Relaxed structures: Tl(0001) on Ta-ended Ta2N(10−11) (ε-Fe2N structure)

The metal film is strained to fit the substrate, and the learned potential PET-MAD placed it. DFT then relaxed the substrate's upper half and the film's two nearest planes, with the rest of the film rigid.

The interface (27 N, 54 Ta and 40 Tl atoms), relaxed in r2SCAN+rVV10:
121
Lattice="5.2859 4.9132 0 -11.0782 9.8264 0 0 0 30.4616" pbc="T T F"
N -6.467 6.242 5.5
N 0.75 6.242 5.5
N -8.397 11.155 5.5
Ta -4.422 5.923 5.64
Ta 2.795 5.923 5.64
Ta -6.352 10.836 5.64
Ta 0.628 1.229 5.957
N -2.792 4.616 6.042
N 4.425 4.616 6.042
Ta -1.303 6.143 5.957
N -4.723 9.529 6.042
Ta -3.233 11.056 5.957
Ta 2.87 3.144 6.505
Ta -6.277 8.058 6.505
Ta 0.939 8.058 6.505
N 0.734 3.155 6.614
N -8.413 8.068 6.614
N -1.196 8.068 6.614
Ta -1.4 3.26 6.89
Ta -3.331 8.173 6.89
Ta -5.261 13.086 6.89
Ta 0.833 5.086 7.452
Ta -8.315 9.999 7.452
Ta -1.098 9.999 7.452
Ta -3.265 5.369 8.083
Ta 3.951 5.369 8.083
Ta -5.196 10.282 8.083
Ta 0.946 2.275 8.646
Ta -0.985 7.189 8.646
Ta -2.916 12.102 8.646
N -1.193 2.412 8.883
N -3.124 7.325 8.883
N -5.054 12.238 8.883
Ta -5.249 7.405 9.107
Ta 1.968 7.405 9.107
Ta -7.18 12.318 9.107
N 0.506 5.871 9.438
N -8.641 10.784 9.438
N -1.424 10.784 9.438
Ta -0.965 4.348 9.728
Ta -10.112 9.261 9.728
Ta -2.895 9.261 9.728
N -3.102 4.453 9.996
N 4.115 4.453 9.996
N -5.033 9.366 9.996
Ta 1.967 4.561 10.246
Ta -7.176 9.469 10.246
Ta 0.037 9.47 10.24
Ta -0.97 1.516 10.879
Ta -2.883 6.428 10.883
Ta -4.809 11.344 10.888
Ta -9.095 11.568 11.349
Ta -7.169 6.661 11.357
Ta 0.036 6.651 11.355
Ta -2.924 3.569 11.923
Ta -4.837 8.505 11.927
Ta -6.768 13.416 11.928
N 2.137 3.694 12.202
N -7 8.613 12.233
N 0.202 8.609 12.228
Ta 0 3.819 12.535
Ta -9.132 8.736 12.549
Ta -1.923 8.75 12.524
N -1.459 2.241 12.836
N -3.368 7.168 12.833
N -5.303 12.085 12.854
Ta -4.883 5.684 12.998
Ta 2.303 5.672 13.045
Ta -6.822 10.601 13.017
N 0.216 5.773 13.339
N -1.677 10.706 13.345
N -8.913 10.705 13.369
Ta 0.097 0.951 13.584
Ta -1.848 5.846 13.632
Ta -3.742 10.809 13.642
Ta 2.443 2.812 14.086
Ta -6.666 7.724 14.124
Ta 0.469 7.694 14.127
Ta -2.155 3.095 14.616
Ta -3.95 8.049 14.641
Ta -6 12.965 14.643
Tl -3.991 5.093 15.843
Tl 0.289 3.819 15.897
Tl -8.75 8.766 15.937
Tl -5.74 10.337 15.913
Tl 4.327 5.524 16.285
Tl -1.587 7.124 16.358
Tl -2.479 10.168 16.36
Tl 1.499 6.682 16.807
Tl -8.1 12.264 16.942
Tl -5.624 7.434 17.046
Tl -5.178 12.899 18.639
Tl 0.317 1.729 19.15
Tl -0.354 5.09 19.051
Tl -3.538 6.078 19.069
Tl -0.938 8.614 19.144
Tl -4.371 9.468 19.229
Tl -7.649 10.246 19.274
Tl 2.865 4.313 19.383
Tl -7.36 6.964 19.378
Tl -2.953 2.785 19.47
Tl 1.007 3.422 21.946
Tl -2.266 4.405 21.946
Tl -5.539 5.388 21.946
Tl 3.65 5.879 21.946
Tl 0.377 6.862 21.946
Tl -2.896 7.844 21.946
Tl -6.169 8.827 21.946
Tl -9.442 9.81 21.946
Tl -3.526 11.284 21.946
Tl -6.799 12.266 21.946
Tl 0.336 1.457 24.704
Tl 2.979 3.914 24.704
Tl -0.294 4.896 24.704
Tl -3.567 5.879 24.704
Tl -6.84 6.862 24.704
Tl 2.349 7.353 24.704
Tl -0.924 8.336 24.704
Tl -4.197 9.318 24.704
Tl -7.47 10.301 24.704
Tl -4.827 12.758 24.704

The substrate's slab alone (27 N and 54 Ta atoms), relaxed in r2SCAN+rVV10:
81
Lattice="5.2859 4.9132 0 -11.0782 9.8264 0 0 0 30.4616" pbc="T T F"
N -6.467 6.242 5.5
N 0.75 6.242 5.5
N -8.397 11.155 5.5
Ta -4.422 5.923 5.64
Ta 2.795 5.923 5.64
Ta -6.352 10.836 5.64
Ta 0.628 1.229 5.957
N -2.792 4.616 6.042
N 4.425 4.616 6.042
Ta -1.303 6.143 5.957
N -4.723 9.529 6.042
Ta -3.233 11.056 5.957
Ta 2.87 3.144 6.505
Ta -6.277 8.058 6.505
Ta 0.939 8.058 6.505
N 0.734 3.155 6.614
N -8.413 8.068 6.614
N -1.196 8.068 6.614
Ta -1.4 3.26 6.89
Ta -3.331 8.173 6.89
Ta -5.261 13.086 6.89
Ta 0.833 5.086 7.452
Ta -8.315 9.999 7.452
Ta -1.098 9.999 7.452
Ta -3.265 5.369 8.083
Ta 3.951 5.369 8.083
Ta -5.196 10.282 8.083
Ta 0.946 2.275 8.646
Ta -0.985 7.189 8.646
Ta -2.916 12.102 8.646
N -1.193 2.412 8.883
N -3.124 7.325 8.883
N -5.054 12.238 8.883
Ta -5.249 7.405 9.107
Ta 1.968 7.405 9.107
Ta -7.18 12.318 9.107
N 0.506 5.871 9.438
N -8.641 10.784 9.438
N -1.424 10.784 9.438
Ta -0.965 4.348 9.728
Ta -10.112 9.261 9.728
Ta -2.895 9.261 9.728
N -3.102 4.453 9.996
N 4.115 4.453 9.996
N -5.033 9.366 9.996
Ta 1.963 4.555 10.259
Ta -7.184 9.467 10.258
Ta 0.032 9.466 10.258
Ta -0.972 1.52 10.884
Ta -2.901 6.432 10.882
Ta -4.831 11.347 10.889
Ta -9.094 11.567 11.348
Ta -7.164 6.654 11.352
Ta 0.053 6.654 11.352
Ta -2.893 3.587 11.919
Ta -4.822 8.502 11.917
Ta -6.756 13.419 11.919
N 2.176 3.701 12.211
N -6.971 8.615 12.213
N 0.246 8.612 12.213
Ta 0.03 3.824 12.582
Ta -9.113 8.726 12.592
Ta -1.896 8.732 12.579
N -1.419 2.257 12.867
N -3.349 7.168 12.854
N -5.28 12.08 12.888
Ta -4.842 5.694 13.061
Ta 2.378 5.692 13.068
Ta -6.779 10.613 13.052
N 0.273 5.765 13.412
N -8.874 10.672 13.411
N -1.659 10.677 13.415
Ta 0.143 0.967 13.543
Ta -1.791 5.878 13.558
Ta -3.719 10.77 13.557
Ta 2.442 2.781 14.041
Ta -6.677 7.699 14.043
Ta 0.529 7.697 14.045
Ta -2.132 3.279 14.547
Ta -4.037 8.168 14.549
Ta -6.025 13.145 14.536

The strained film alone (40 Tl atoms), relaxed in r2SCAN+rVV10:
40
Lattice="5.2859 4.9132 0 -11.0782 9.8264 0 0 0 30.4616" pbc="T T F"
Tl 0.89 3.363 16.642
Tl 0.29 6.826 16.638
Tl -6.224 8.799 16.621
Tl -2.385 4.34 16.651
Tl -5.659 5.359 16.688
Tl 3.552 5.769 16.675
Tl -2.985 7.781 16.656
Tl -9.542 9.758 16.674
Tl -3.592 11.269 16.671
Tl -6.896 12.175 16.674
Tl -0.365 4.978 19.346
Tl 0.256 1.548 19.36
Tl 2.909 3.996 19.37
Tl -3.643 5.942 19.358
Tl -6.945 6.937 19.361
Tl 2.296 7.425 19.353
Tl -0.992 8.379 19.379
Tl -4.272 9.425 19.361
Tl -7.553 10.32 19.358
Tl -4.926 12.832 19.363
Tl 1.007 3.422 21.946
Tl -2.266 4.405 21.946
Tl -5.539 5.388 21.946
Tl 3.65 5.879 21.946
Tl 0.377 6.862 21.946
Tl -2.896 7.844 21.946
Tl -6.169 8.827 21.946
Tl -9.442 9.81 21.946
Tl -3.526 11.284 21.946
Tl -6.799 12.266 21.946
Tl 0.336 1.457 24.704
Tl 2.979 3.914 24.704
Tl -0.294 4.896 24.704
Tl -3.567 5.879 24.704
Tl -6.84 6.862 24.704
Tl 2.349 7.353 24.704
Tl -0.924 8.336 24.704
Tl -4.197 9.318 24.704
Tl -7.47 10.301 24.704
Tl -4.827 12.758 24.704

The substrate's slab alone (27 N and 54 Ta atoms), relaxed in r2SCAN+rVV10:
81
Lattice="5.2859 4.9132 0 -11.0782 9.8264 0 0 0 30.4616" pbc="T T F"
N -6.467 6.242 5.5
N 0.75 6.242 5.5
N -8.397 11.155 5.5
Ta -4.422 5.923 5.64
Ta 2.795 5.923 5.64
Ta -6.352 10.836 5.64
Ta 0.628 1.229 5.957
N -2.792 4.616 6.042
N 4.425 4.616 6.042
Ta -1.303 6.143 5.957
N -4.723 9.529 6.042
Ta -3.233 11.056 5.957
Ta 2.87 3.144 6.505
Ta -6.277 8.058 6.505
Ta 0.939 8.058 6.505
N 0.734 3.155 6.614
N -8.413 8.068 6.614
N -1.196 8.068 6.614
Ta -1.4 3.26 6.89
Ta -3.331 8.173 6.89
Ta -5.261 13.086 6.89
Ta 0.833 5.086 7.452
Ta -8.315 9.999 7.452
Ta -1.098 9.999 7.452
Ta -3.265 5.369 8.083
Ta 3.951 5.369 8.083
Ta -5.196 10.282 8.083
Ta 0.946 2.275 8.646
Ta -0.985 7.189 8.646
Ta -2.916 12.102 8.646
N -1.193 2.412 8.883
N -3.124 7.325 8.883
N -5.054 12.238 8.883
Ta -5.249 7.405 9.107
Ta 1.968 7.405 9.107
Ta -7.18 12.318 9.107
N 0.506 5.871 9.438
N -8.641 10.784 9.438
N -1.424 10.784 9.438
Ta -0.965 4.348 9.728
Ta -10.112 9.261 9.728
Ta -2.895 9.261 9.728
N -3.102 4.453 9.996
N 4.115 4.453 9.996
N -5.033 9.366 9.996
Ta 1.961 4.552 10.254
Ta -7.187 9.465 10.254
Ta 0.03 9.465 10.254
Ta -0.971 1.519 10.885
Ta -2.902 6.432 10.885
Ta -4.832 11.345 10.885
Ta -7.156 6.652 11.349
Ta 0.061 6.652 11.349
Ta -9.087 11.566 11.349
Ta -2.892 3.59 11.917
Ta -4.823 8.503 11.917
Ta -6.754 13.416 11.917
N 2.179 3.701 12.209
N -6.969 8.614 12.209
N 0.248 8.614 12.209
Ta 0.037 3.816 12.583
Ta -9.111 8.729 12.583
Ta -1.894 8.729 12.583
N -1.418 2.256 12.878
N -3.349 7.17 12.878
N -5.28 12.083 12.878
Ta -4.84 5.694 13.056
Ta 2.377 5.694 13.056
Ta -6.771 10.607 13.056
N 0.281 5.758 13.413
N -8.866 10.671 13.413
N -1.65 10.671 13.413
Ta 0.149 0.962 13.546
Ta -1.782 5.876 13.546
Ta -3.713 10.789 13.546
Ta 2.456 2.78 14.043
Ta -6.691 7.693 14.043
Ta 0.525 7.693 14.043
Ta -2.147 3.291 14.545
Ta -4.078 8.204 14.545
Ta -6.009 13.117 14.545

The strained film alone (40 Tl atoms), relaxed in r2SCAN+rVV10:
40
Lattice="5.2859 4.9132 0 -11.0782 9.8264 0 0 0 30.4616" pbc="T T F"
Tl -0.382 1.019 16.912
Tl 2.261 3.476 16.912
Tl -1.012 4.458 16.912
Tl -4.285 5.441 16.912
Tl 1.631 6.915 16.912
Tl -1.642 7.898 16.912
Tl -4.915 8.88 16.912
Tl -8.188 9.863 16.912
Tl -2.272 11.337 16.912
Tl -5.545 12.319 16.912
Tl 1.615 1.57 19.6
Tl -1.658 2.552 19.6
Tl 4.258 4.026 19.6
Tl 0.985 5.009 19.6
Tl -2.288 5.992 19.6
Tl -5.561 6.974 19.6
Tl -8.834 7.957 19.6
Tl 0.355 8.448 19.6
Tl -2.918 9.431 19.6
Tl -6.191 10.414 19.6
Tl -0.351 1.05 22.179
Tl 2.292 3.507 22.179
Tl -0.981 4.49 22.179
Tl -4.254 5.472 22.179
Tl 1.662 6.946 22.179
Tl -1.611 7.929 22.179
Tl -4.884 8.911 22.179
Tl -8.156 9.894 22.179
Tl -2.241 11.368 22.179
Tl -5.513 12.351 22.179
Tl 1.621 1.542 24.937
Tl -1.652 2.524 24.937
Tl 4.264 3.998 24.937
Tl 0.991 4.981 24.937
Tl -2.282 5.963 24.937
Tl -5.555 6.946 24.937
Tl -8.827 7.929 24.937
Tl 0.361 8.42 24.937
Tl -2.912 9.403 24.937
Tl -6.184 10.385 24.937
